Relaxed structures from a DFT study of Ru(CH3C(O)CC(CH3)O)(acac)(CO)2 adsorbed on Al-terminated RuAl(100)

They can include metastable forms and reference structures, such as a clean host or a free molecule. Learned potentials proposed many of the starting structures, and made any amorphous part.

A slab (Al72C12H13O6Ru55), relaxed in rev-vdW-DF2 with the first 72 atoms held:
158
Lattice="12.6974 0 0 0 12.6974 0 0 0 27.5" pbc="T T F"
Al 0 0 6
Al 4.233 0 6
Al 8.465 0 6
Al 2.116 2.116 6
Al 6.349 2.116 6
Al 10.581 2.116 6
Al 0 4.233 6
Al 4.233 4.233 6
Al 8.465 4.233 6
Al 2.116 6.349 6
Al 6.349 6.349 6
Al 10.581 6.349 6
Al 0 8.465 6
Al 4.233 8.465 6
Al 8.465 8.465 6
Al 2.116 10.581 6
Al 6.349 10.581 6
Al 10.581 10.581 6
Ru 2.116 0 7.496
Ru 6.349 0 7.496
Ru 10.581 0 7.496
Ru 0 2.116 7.496
Ru 4.233 2.116 7.496
Ru 8.465 2.116 7.496
Ru 2.116 4.233 7.496
Ru 6.349 4.233 7.496
Ru 10.581 4.233 7.496
Ru 0 6.349 7.496
Ru 4.233 6.349 7.496
Ru 8.465 6.349 7.496
Ru 2.116 8.465 7.496
Ru 6.349 8.465 7.496
Ru 10.581 8.465 7.496
Ru 0 10.581 7.496
Ru 4.233 10.581 7.496
Ru 8.465 10.581 7.496
Al 0 0 8.993
Al 4.233 0 8.993
Al 8.465 0 8.993
Al 2.116 2.116 8.993
Al 6.349 2.116 8.993
Al 10.581 2.116 8.993
Al 0 4.233 8.993
Al 4.233 4.233 8.993
Al 8.465 4.233 8.993
Al 2.116 6.349 8.993
Al 6.349 6.349 8.993
Al 10.581 6.349 8.993
Al 0 8.465 8.993
Al 4.233 8.465 8.993
Al 8.465 8.465 8.993
Al 2.116 10.581 8.993
Al 6.349 10.581 8.993
Al 10.581 10.581 8.993
Ru 2.116 0 10.489
Ru 6.349 0 10.489
Ru 10.581 0 10.489
Ru 0 2.116 10.489
Ru 4.233 2.116 10.489
Ru 8.465 2.116 10.489
Ru 2.116 4.233 10.489
Ru 6.349 4.233 10.489
Ru 10.581 4.233 10.489
Ru 0 6.349 10.489
Ru 4.233 6.349 10.489
Ru 8.465 6.349 10.489
Ru 2.116 8.465 10.489
Ru 6.349 8.465 10.489
Ru 10.581 8.465 10.489
Ru 0 10.581 10.489
Ru 4.233 10.581 10.489
Ru 8.465 10.581 10.489
Al 6.345 6.364 11.948
Al 12.693 12.69 11.949
Al 4.235 0.01 11.98
Al 8.464 0.006 11.962
Al 2.13 2.116 11.965
Al 6.341 2.11 11.969
Al 10.561 2.116 11.97
Al 0.002 4.238 11.967
Al 4.231 4.224 11.975
Al 8.48 4.227 11.954
Al 10.59 6.349 11.96
Al 2.115 6.359 11.96
Al 0.006 8.445 11.965
Al 4.233 8.461 11.978
Al 8.462 8.467 11.955
Al 2.119 10.577 11.952
Al 6.347 10.583 11.956
Al 10.576 10.588 11.953
Ru 2.132 0.005 13.517
Ru 6.33 0.005 13.531
Ru 8.461 2.12 13.543
Ru 12.674 2.115 13.468
Ru 2.119 4.236 13.485
Ru 6.351 4.244 13.465
Ru 10.611 4.215 13.535
Ru 4.237 6.348 13.538
Ru 8.47 6.353 13.505
Ru 6.329 8.47 13.544
Ru 10.582 8.463 13.55
Ru 4.23 10.573 13.527
Ru 8.473 10.585 13.508
Ru 12.68 10.57 13.492
Ru 10.577 0.028 13.566
Ru 4.231 2.122 13.58
Ru 0.002 6.312 13.553
Ru 2.144 8.46 13.553
Al 0.021 0.008 14.74
Al 8.466 4.237 14.747
Al 2.08 10.594 14.732
Al 8.439 0.01 14.78
Al 2.085 2.135 14.81
Al 6.334 2.151 14.822
Al 2.124 6.316 14.78
Al 6.355 6.333 14.759
Al 10.582 6.319 14.774
Al 0.022 8.448 14.764
Al 8.446 8.468 14.768
Al 6.364 10.593 14.754
Al 10.582 10.597 14.774
Al 4.225 0.026 14.924
Al 10.572 2.139 14.945
Al 0.053 4.16 14.941
Al 4.25 4.262 14.901
Al 4.242 8.418 14.968
H 4.037 10.6 16.234
O 2.202 2.337 16.62
O 4.299 0.158 16.834
Ru 4.36 2.644 16.817
O 10.515 2.624 16.785
C 0.055 3.308 16.885
O 4.364 8.343 16.862
C 6.12 2.855 17.299
C 4.322 10.607 17.29
C 1.088 2.58 17.376
C 11.428 3.293 17.402
C 4.49 9.287 17.743
C 4.492 11.916 17.733
O 7.177 3.042 17.779
C 4.043 3.993 18.049
H 10.666 5.146 18.07
H 1.147 0.714 18.433
C 10.961 4.176 18.515
C 1.091 1.795 18.654
O 3.902 4.927 18.736
H 5.967 0.052 19.014
H 10.069 3.753 18.996
C 4.833 8.853 19.133
C 4.927 12.385 19.079
H 1.99 2.049 19.24
H 11.759 4.376 19.241
H 0.2 1.991 19.263
H 4.6 7.788 19.253
H 5.914 8.991 19.308
H 4.315 0.551 19.382
H 4.875 11.597 19.838
H 4.296 9.441 19.889

A slab (Al72C12H13O6Ru55), relaxed in rev-vdW-DF2 with the first 72 atoms held:
158
Lattice="12.6974 0 0 0 12.6974 0 0 0 27.5" pbc="T T F"
Al 0 0 6
Al 4.233 0 6
Al 8.465 0 6
Al 2.116 2.116 6
Al 6.349 2.116 6
Al 10.581 2.116 6
Al 0 4.233 6
Al 4.233 4.233 6
Al 8.465 4.233 6
Al 2.116 6.349 6
Al 6.349 6.349 6
Al 10.581 6.349 6
Al 0 8.465 6
Al 4.233 8.465 6
Al 8.465 8.465 6
Al 2.116 10.581 6
Al 6.349 10.581 6
Al 10.581 10.581 6
Ru 2.116 0 7.496
Ru 6.349 0 7.496
Ru 10.581 0 7.496
Ru 0 2.116 7.496
Ru 4.233 2.116 7.496
Ru 8.465 2.116 7.496
Ru 2.116 4.233 7.496
Ru 6.349 4.233 7.496
Ru 10.581 4.233 7.496
Ru 0 6.349 7.496
Ru 4.233 6.349 7.496
Ru 8.465 6.349 7.496
Ru 2.116 8.465 7.496
Ru 6.349 8.465 7.496
Ru 10.581 8.465 7.496
Ru 0 10.581 7.496
Ru 4.233 10.581 7.496
Ru 8.465 10.581 7.496
Al 0 0 8.993
Al 4.233 0 8.993
Al 8.465 0 8.993
Al 2.116 2.116 8.993
Al 6.349 2.116 8.993
Al 10.581 2.116 8.993
Al 0 4.233 8.993
Al 4.233 4.233 8.993
Al 8.465 4.233 8.993
Al 2.116 6.349 8.993
Al 6.349 6.349 8.993
Al 10.581 6.349 8.993
Al 0 8.465 8.993
Al 4.233 8.465 8.993
Al 8.465 8.465 8.993
Al 2.116 10.581 8.993
Al 6.349 10.581 8.993
Al 10.581 10.581 8.993
Ru 2.116 0 10.489
Ru 6.349 0 10.489
Ru 10.581 0 10.489
Ru 0 2.116 10.489
Ru 4.233 2.116 10.489
Ru 8.465 2.116 10.489
Ru 2.116 4.233 10.489
Ru 6.349 4.233 10.489
Ru 10.581 4.233 10.489
Ru 0 6.349 10.489
Ru 4.233 6.349 10.489
Ru 8.465 6.349 10.489
Ru 2.116 8.465 10.489
Ru 6.349 8.465 10.489
Ru 10.581 8.465 10.489
Ru 0 10.581 10.489
Ru 4.233 10.581 10.489
Ru 8.465 10.581 10.489
Al 8.468 -0.001 11.949
Al 0.001 0.02 11.965
Al 2.105 2.106 11.962
Al 6.348 2.119 11.95
Al 10.594 2.12 11.965
Al 4.234 4.232 11.964
Al 8.476 4.243 11.963
Al 12.692 4.229 11.97
Al 2.118 6.346 11.964
Al 6.359 6.355 11.972
Al 10.562 6.351 11.987
Al 4.235 8.468 11.968
Al 8.463 8.455 11.97
Al 12.691 8.472 11.957
Al 2.116 10.58 11.958
Al 6.349 10.57 11.957
Al 10.581 10.572 11.958
Al 4.229 12.689 11.954
Ru 2.114 0.009 13.54
Ru 10.582 0.004 13.536
Ru 4.222 2.107 13.505
Ru 8.468 2.112 13.514
Ru 2.104 4.226 13.479
Ru 6.349 4.25 13.505
Ru 10.61 4.252 13.535
Ru 0.003 6.354 13.493
Ru 4.238 6.361 13.494
Ru 2.13 8.439 13.525
Ru 4.232 10.564 13.519
Ru 8.469 10.582 13.513
Ru 12.693 10.591 13.513
Ru 6.354 12.692 13.52
Ru 0.015 2.155 13.582
Ru 8.441 6.35 13.575
Ru 6.324 8.443 13.553
Ru 10.579 8.441 13.565
Al 6.336 2.132 14.746
Al 0.003 0.016 14.777
Al 8.463 -0.001 14.774
Al 10.585 2.146 14.779
Al 4.228 4.218 14.807
Al 8.467 4.228 14.757
Al 0.021 8.458 14.754
Al 8.44 8.467 14.784
Al 2.116 10.565 14.752
Al 6.348 10.564 14.762
Al 10.582 10.57 14.775
Al 4.235 12.689 14.764
Al 2.133 2.138 14.859
Al 0.055 4.311 14.944
Al 2.17 6.304 14.874
Al 10.571 6.332 14.936
Al 4.214 8.453 14.944
Al 6.28 6.332 14.951
O 2.297 6.086 16.726
O 3.979 8.73 16.74
O 10.519 5.862 16.783
O 5.687 6.417 16.765
C 0.076 5.213 16.89
O 2.315 2.422 17.087
Ru 4.053 4.832 17.209
C 2.956 3.409 17.303
C 11.451 5.21 17.397
C 1.107 5.923 17.403
C 5.427 3.685 17.594
H 8.237 6.474 17.641
O 6.26 2.885 17.79
C 6.181 7.007 17.861
C 4.485 8.864 17.921
H 10.458 3.461 18.082
H 3.972 10.916 18.218
C 7.441 6.423 18.408
H 1.119 7.838 18.363
C 5.562 8.111 18.435
C 11.002 4.321 18.517
H 7.309 5.354 18.641
C 1.058 6.77 18.641
C 3.863 9.951 18.746
H 2.78 9.77 18.842
H 11.847 3.942 19.104
H 10.286 4.854 19.16
H 0.14 6.607 19.221
H 1.932 6.555 19.278
H 7.783 6.951 19.308
H 5.957 8.439 19.398
H 4.304 10.033 19.747

A slab (Al72C12H13O6Ru55), relaxed in rev-vdW-DF2 with the first 72 atoms held:
158
Lattice="12.6974 0 0 0 12.6974 0 0 0 27.5" pbc="T T F"
Al 0 0 6
Al 4.233 0 6
Al 8.465 0 6
Al 2.116 2.116 6
Al 6.349 2.116 6
Al 10.581 2.116 6
Al 0 4.233 6
Al 4.233 4.233 6
Al 8.465 4.233 6
Al 2.116 6.349 6
Al 6.349 6.349 6
Al 10.581 6.349 6
Al 0 8.465 6
Al 4.233 8.465 6
Al 8.465 8.465 6
Al 2.116 10.581 6
Al 6.349 10.581 6
Al 10.581 10.581 6
Ru 2.116 0 7.496
Ru 6.349 0 7.496
Ru 10.581 0 7.496
Ru 0 2.116 7.496
Ru 4.233 2.116 7.496
Ru 8.465 2.116 7.496
Ru 2.116 4.233 7.496
Ru 6.349 4.233 7.496
Ru 10.581 4.233 7.496
Ru 0 6.349 7.496
Ru 4.233 6.349 7.496
Ru 8.465 6.349 7.496
Ru 2.116 8.465 7.496
Ru 6.349 8.465 7.496
Ru 10.581 8.465 7.496
Ru 0 10.581 7.496
Ru 4.233 10.581 7.496
Ru 8.465 10.581 7.496
Al 0 0 8.993
Al 4.233 0 8.993
Al 8.465 0 8.993
Al 2.116 2.116 8.993
Al 6.349 2.116 8.993
Al 10.581 2.116 8.993
Al 0 4.233 8.993
Al 4.233 4.233 8.993
Al 8.465 4.233 8.993
Al 2.116 6.349 8.993
Al 6.349 6.349 8.993
Al 10.581 6.349 8.993
Al 0 8.465 8.993
Al 4.233 8.465 8.993
Al 8.465 8.465 8.993
Al 2.116 10.581 8.993
Al 6.349 10.581 8.993
Al 10.581 10.581 8.993
Ru 2.116 0 10.489
Ru 6.349 0 10.489
Ru 10.581 0 10.489
Ru 0 2.116 10.489
Ru 4.233 2.116 10.489
Ru 8.465 2.116 10.489
Ru 2.116 4.233 10.489
Ru 6.349 4.233 10.489
Ru 10.581 4.233 10.489
Ru 0 6.349 10.489
Ru 4.233 6.349 10.489
Ru 8.465 6.349 10.489
Ru 2.116 8.465 10.489
Ru 6.349 8.465 10.489
Ru 10.581 8.465 10.489
Ru 0 10.581 10.489
Ru 4.233 10.581 10.489
Ru 8.465 10.581 10.489
Al 0 0.019 11.964
Al 8.464 0.003 11.954
Al 2.106 2.103 11.961
Al 6.352 2.115 11.96
Al 10.588 2.12 11.968
Al 4.234 4.231 11.957
Al 8.478 4.24 11.964
Al 12.686 4.23 11.965
Al 2.116 6.349 11.962
Al 6.363 6.356 11.97
Al 10.564 6.352 11.987
Al 4.235 8.474 11.966
Al 8.463 8.456 11.97
Al 12.694 8.472 11.959
Al 2.116 10.576 11.959
Al 6.349 10.575 11.961
Al 10.582 10.572 11.958
Al 4.233 12.686 11.955
Ru 2.112 0.009 13.534
Ru 6.353 0.007 13.542
Ru 10.581 0.004 13.532
Ru 4.231 2.103 13.497
Ru 8.455 2.114 13.536
Ru 2.095 4.224 13.463
Ru 6.35 4.243 13.494
Ru 10.614 4.252 13.533
Ru 0.007 6.355 13.494
Ru 4.24 6.369 13.477
Ru 2.133 8.433 13.537
Ru 4.232 10.563 13.518
Ru 8.469 10.582 13.511
Ru 12.693 10.59 13.514
Ru 0.015 2.156 13.585
Ru 8.442 6.353 13.571
Ru 6.325 8.441 13.556
Ru 10.58 8.441 13.568
Al 0.002 0.016 14.775
Al 6.327 2.141 14.836
Al 10.581 2.147 14.778
Al 4.212 4.225 14.763
Al 8.47 4.234 14.751
Al 0.022 8.458 14.759
Al 8.44 8.467 14.787
Al 2.117 10.567 14.754
Al 6.347 10.569 14.762
Al 10.582 10.571 14.775
Al 4.23 12.69 14.763
Al 8.466 12.694 14.779
Al 2.143 2.138 14.861
Al 0.057 4.312 14.947
Al 2.185 6.288 14.881
Al 6.279 6.318 14.944
Al 10.574 6.33 14.936
Al 4.22 8.453 14.954
O 2.35 6.017 16.732
O 4.026 8.695 16.749
O 10.543 5.872 16.789
O 5.694 6.347 16.753
C 0.102 5.213 16.888
O 2.289 2.375 17.046
O 6.158 2.537 17.027
C 5.426 3.471 17.197
Ru 4.117 4.716 17.186
C 2.944 3.338 17.337
C 11.482 5.242 17.413
C 1.158 5.884 17.411
H 8.209 6.337 17.784
C 6.144 6.873 17.896
C 4.528 8.806 17.936
H 10.574 3.485 18.179
H 4.108 10.883 18.217
H 1.235 7.791 18.381
C 7.355 6.221 18.479
C 5.545 7.992 18.471
C 11.049 4.403 18.576
H 7.192 5.136 18.595
C 1.137 6.725 18.654
H 2.861 9.798 18.842
C 3.953 9.928 18.75
H 11.896 4.106 19.205
H 10.284 4.929 19.166
H 0.216 6.589 19.236
H 2.005 6.477 19.287
H 7.629 6.652 19.451
H 5.913 8.279 19.457
H 4.392 9.996 19.753

A slab (Al72C12H13O6Ru55), relaxed in rev-vdW-DF2 with the first 72 atoms held:
158
Lattice="12.6974 0 0 0 12.6974 0 0 0 27.5" pbc="T T F"
Al 0 0 6
Al 4.233 0 6
Al 8.465 0 6
Al 2.116 2.116 6
Al 6.349 2.116 6
Al 10.581 2.116 6
Al 0 4.233 6
Al 4.233 4.233 6
Al 8.465 4.233 6
Al 2.116 6.349 6
Al 6.349 6.349 6
Al 10.581 6.349 6
Al 0 8.465 6
Al 4.233 8.465 6
Al 8.465 8.465 6
Al 2.116 10.581 6
Al 6.349 10.581 6
Al 10.581 10.581 6
Ru 2.116 0 7.496
Ru 6.349 0 7.496
Ru 10.581 0 7.496
Ru 0 2.116 7.496
Ru 4.233 2.116 7.496
Ru 8.465 2.116 7.496
Ru 2.116 4.233 7.496
Ru 6.349 4.233 7.496
Ru 10.581 4.233 7.496
Ru 0 6.349 7.496
Ru 4.233 6.349 7.496
Ru 8.465 6.349 7.496
Ru 2.116 8.465 7.496
Ru 6.349 8.465 7.496
Ru 10.581 8.465 7.496
Ru 0 10.581 7.496
Ru 4.233 10.581 7.496
Ru 8.465 10.581 7.496
Al 0 0 8.993
Al 4.233 0 8.993
Al 8.465 0 8.993
Al 2.116 2.116 8.993
Al 6.349 2.116 8.993
Al 10.581 2.116 8.993
Al 0 4.233 8.993
Al 4.233 4.233 8.993
Al 8.465 4.233 8.993
Al 2.116 6.349 8.993
Al 6.349 6.349 8.993
Al 10.581 6.349 8.993
Al 0 8.465 8.993
Al 4.233 8.465 8.993
Al 8.465 8.465 8.993
Al 2.116 10.581 8.993
Al 6.349 10.581 8.993
Al 10.581 10.581 8.993
Ru 2.116 0 10.489
Ru 6.349 0 10.489
Ru 10.581 0 10.489
Ru 0 2.116 10.489
Ru 4.233 2.116 10.489
Ru 8.465 2.116 10.489
Ru 2.116 4.233 10.489
Ru 6.349 4.233 10.489
Ru 10.581 4.233 10.489
Ru 0 6.349 10.489
Ru 4.233 6.349 10.489
Ru 8.465 6.349 10.489
Ru 2.116 8.465 10.489
Ru 6.349 8.465 10.489
Ru 10.581 8.465 10.489
Ru 0 10.581 10.489
Ru 4.233 10.581 10.489
Ru 8.465 10.581 10.489
Al 6.348 2.111 11.949
Al 4.232 4.235 11.949
Al 8.469 4.235 11.945
Al 2.117 2.112 11.952
Al 10.584 2.106 11.956
Al 12.694 4.238 11.953
Al 2.113 6.352 11.969
Al 6.348 6.359 11.957
Al 10.593 6.356 11.963
Al 4.23 8.469 11.974
Al 8.455 8.468 11.963
Al 12.69 8.468 11.968
Al 2.111 10.58 11.979
Al 6.353 10.573 11.974
Al 10.592 10.582 11.989
Al 4.231 12.695 11.968
Al 8.469 12.694 11.955
Al 12.693 12.686 11.963
Ru -0.001 2.115 13.509
Ru 4.237 2.114 13.511
Ru 8.468 2.13 13.503
Ru 2.114 4.24 13.511
Ru 6.354 4.234 13.518
Ru 10.583 4.233 13.537
Ru 8.466 6.339 13.511
Ru 4.22 6.361 13.506
Ru 2.119 8.469 13.513
Ru 10.574 8.489 13.545
Ru 4.232 10.574 13.506
Ru 8.462 10.582 13.532
Ru 2.126 12.684 13.52
Ru 6.341 12.676 13.514
Ru 0.026 6.345 13.551
Ru 6.314 8.487 13.56
Ru 0.016 10.579 13.575
Ru 10.582 12.667 13.56
Al 8.446 0.027 14.738
Al 4.228 4.233 14.745
Al 8.441 8.446 14.749
Al 0.024 0.004 14.777
Al 2.122 2.119 14.757
Al 6.35 2.103 14.756
Al 10.582 2.099 14.768
Al 0.013 4.223 14.775
Al 8.463 4.232 14.776
Al 6.326 6.361 14.759
Al 10.592 6.368 14.766
Al 0.016 8.46 14.774
Al 4.232 0.023 14.873
Al 2.142 6.337 14.914
Al 4.186 8.462 14.945
Al 2.177 10.598 14.933
Al 6.27 10.588 14.925
Al 10.612 10.569 14.988
H 8.328 10.652 16.199
O 2.644 6.109 16.744
O 2.655 10.556 16.763
C 3.415 8.314 16.915
O 10.605 10.478 16.88
O 6.047 10.553 16.856
Ru 4.271 11.971 17.248
C 8.319 10.466 17.279
C 3.313 6.987 17.407
C 2.706 9.35 17.419
C 2.997 0.51 17.645
C 5.512 0.563 17.594
O 6.273 1.443 17.746
O 2.211 1.356 17.835
C 7.017 10.401 17.764
C 9.64 10.387 17.751
H 5.085 6.146 18.201
H 0.709 9.403 18.178
C 4.099 6.484 18.576
C 1.739 9.297 18.566
H 3.606 5.617 19.035
H 1.81 8.358 19.131
H 5.516 9.885 19.186
H 1.907 10.148 19.247
C 6.577 10.172 19.172
C 10.065 10.197 19.172
H 4.281 7.276 19.315
H 10.425 9.163 19.314
H 10.912 10.864 19.393
H 7.175 9.383 19.652
H 6.686 11.089 19.776
H 9.254 10.386 19.884

A slab (Al72C12H13O6Ru55), relaxed in rev-vdW-DF2 with the first 72 atoms held:
158
Lattice="12.6974 0 0 0 12.6974 0 0 0 27.5" pbc="T T F"
Al 0 0 6
Al 4.233 0 6
Al 8.465 0 6
Al 2.116 2.116 6
Al 6.349 2.116 6
Al 10.581 2.116 6
Al 0 4.233 6
Al 4.233 4.233 6
Al 8.465 4.233 6
Al 2.116 6.349 6
Al 6.349 6.349 6
Al 10.581 6.349 6
Al 0 8.465 6
Al 4.233 8.465 6
Al 8.465 8.465 6
Al 2.116 10.581 6
Al 6.349 10.581 6
Al 10.581 10.581 6
Ru 2.116 0 7.496
Ru 6.349 0 7.496
Ru 10.581 0 7.496
Ru 0 2.116 7.496
Ru 4.233 2.116 7.496
Ru 8.465 2.116 7.496
Ru 2.116 4.233 7.496
Ru 6.349 4.233 7.496
Ru 10.581 4.233 7.496
Ru 0 6.349 7.496
Ru 4.233 6.349 7.496
Ru 8.465 6.349 7.496
Ru 2.116 8.465 7.496
Ru 6.349 8.465 7.496
Ru 10.581 8.465 7.496
Ru 0 10.581 7.496
Ru 4.233 10.581 7.496
Ru 8.465 10.581 7.496
Al 0 0 8.993
Al 4.233 0 8.993
Al 8.465 0 8.993
Al 2.116 2.116 8.993
Al 6.349 2.116 8.993
Al 10.581 2.116 8.993
Al 0 4.233 8.993
Al 4.233 4.233 8.993
Al 8.465 4.233 8.993
Al 2.116 6.349 8.993
Al 6.349 6.349 8.993
Al 10.581 6.349 8.993
Al 0 8.465 8.993
Al 4.233 8.465 8.993
Al 8.465 8.465 8.993
Al 2.116 10.581 8.993
Al 6.349 10.581 8.993
Al 10.581 10.581 8.993
Ru 2.116 0 10.489
Ru 6.349 0 10.489
Ru 10.581 0 10.489
Ru 0 2.116 10.489
Ru 4.233 2.116 10.489
Ru 8.465 2.116 10.489
Ru 2.116 4.233 10.489
Ru 6.349 4.233 10.489
Ru 10.581 4.233 10.489
Ru 0 6.349 10.489
Ru 4.233 6.349 10.489
Ru 8.465 6.349 10.489
Ru 2.116 8.465 10.489
Ru 6.349 8.465 10.489
Ru 10.581 8.465 10.489
Ru 0 10.581 10.489
Ru 4.233 10.581 10.489
Ru 8.465 10.581 10.489
Al 6.345 6.364 11.949
Al 12.693 12.69 11.949
Al 4.235 0.011 11.98
Al 8.464 0.006 11.962
Al 2.13 2.116 11.965
Al 6.341 2.11 11.969
Al 10.561 2.116 11.97
Al 0.002 4.238 11.967
Al 4.231 4.224 11.975
Al 8.48 4.227 11.954
Al 10.589 6.349 11.96
Al 2.115 6.359 11.96
Al 0.006 8.445 11.965
Al 4.233 8.461 11.978
Al 8.462 8.467 11.956
Al 2.119 10.577 11.952
Al 6.347 10.583 11.956
Al 10.577 10.588 11.953
Ru 2.132 0.005 13.517
Ru 6.33 0.005 13.532
Ru 8.46 2.12 13.543
Ru 12.673 2.115 13.468
Ru 2.118 4.236 13.485
Ru 6.35 4.244 13.465
Ru 10.611 4.215 13.534
Ru 4.236 6.347 13.538
Ru 8.47 6.353 13.505
Ru 6.328 8.47 13.546
Ru 10.582 8.463 13.55
Ru 4.231 10.573 13.526
Ru 8.474 10.585 13.508
Ru 12.681 10.57 13.492
Ru 10.577 0.028 13.566
Ru 4.23 2.122 13.58
Ru 0.002 6.312 13.552
Ru 2.144 8.46 13.553
Al 0.021 0.009 14.74
Al 8.465 4.237 14.747
Al 2.081 10.594 14.733
Al 8.439 0.01 14.78
Al 2.084 2.135 14.81
Al 6.333 2.15 14.823
Al 2.124 6.316 14.779
Al 6.354 6.332 14.76
Al 10.582 6.319 14.774
Al 0.022 8.448 14.764
Al 8.446 8.468 14.768
Al 6.365 10.593 14.754
Al 10.582 10.597 14.774
Al 4.225 0.026 14.924
Al 10.571 2.139 14.944
Al 0.051 4.161 14.94
Al 4.25 4.262 14.902
Al 4.24 8.417 14.968
H 4.064 10.6 16.218
O 2.197 2.34 16.621
O 4.284 0.157 16.834
Ru 4.355 2.644 16.818
O 10.512 2.625 16.784
C 0.05 3.312 16.884
O 4.334 8.341 16.864
C 6.116 2.851 17.3
C 4.296 10.605 17.288
C 1.083 2.583 17.376
C 11.424 3.295 17.401
C 4.432 9.285 17.748
C 4.441 11.914 17.74
O 7.174 3.035 17.781
C 4.04 3.993 18.051
H 10.657 5.147 18.067
H 1.143 0.719 18.435
C 10.955 4.178 18.514
C 1.085 1.8 18.655
O 3.899 4.925 18.74
H 10.063 3.754 18.994
H 5.847 0.062 19.089
C 4.81 12.382 19.106
H 1.981 2.057 19.243
H 11.752 4.381 19.239
C 4.709 8.85 19.153
H 0.192 1.994 19.262
H 4.485 7.782 19.258
H 4.174 0.539 19.385
H 5.777 9.004 19.386
H 4.125 9.429 19.881
H 4.733 11.59 19.858
